Relaxed point defects in NiPt3Zn4 (I4/mmm)

Each is one defect in a periodic cell, named by the atoms that it adds and removes. Nearby atoms may have rearranged, and its site needn't be the most stable one. Unless it was free, the lattice is the bulk crystal's, which may come from another functional.

One interstitial H atom (HNi4Pt12Zn16), relaxed in r2SCAN with the lattice free:
33
Lattice="5.6319 5.6297 0.0009 5.6319 -5.6297 0.0009 16.8945 0 -6.9305" pbc="T T T"
Pt 19.706 -2.82 -6.895
Pt 22.528 -2.82 -6.925
Ni 16.886 -0.015 -6.915
Pt 19.716 -0.01 -6.918
Ni 22.518 0.004 -6.914
Pt 25.348 -0.001 -6.918
Pt 22.523 2.809 -6.915
Zn 18.289 -4.249 -5.205
Zn 15.472 -1.397 -5.212
Zn 18.289 -1.392 -5.205
Zn 21.139 -1.395 -5.209
Zn 15.507 1.384 -5.21
Zn 18.306 1.401 -5.192
Zn 21.104 1.386 -5.211
Zn 18.306 4.218 -5.192
Ni 14.087 -2.82 -3.472
Pt 16.793 -2.82 -3.49
Pt 11.257 -0.008 -3.46
Pt 14.08 0 -3.461
Pt 16.889 -0.003 -3.459
Ni 14.205 2.809 -3.532
Pt 16.911 2.809 -3.469
Pt 14.08 5.619 -3.461
H 12.78 2.809 -2.93
Zn 9.858 -4.227 -1.721
Zn 9.858 -1.414 -1.721
Zn 12.678 -1.43 -1.728
Zn 7.005 -1.323 -1.664
Zn 12.637 1.312 -1.663
Zn 7.046 1.419 -1.729
Zn 9.845 1.393 -1.71
Zn 9.845 4.226 -1.71
Pt 8.438 -2.82 -0.003
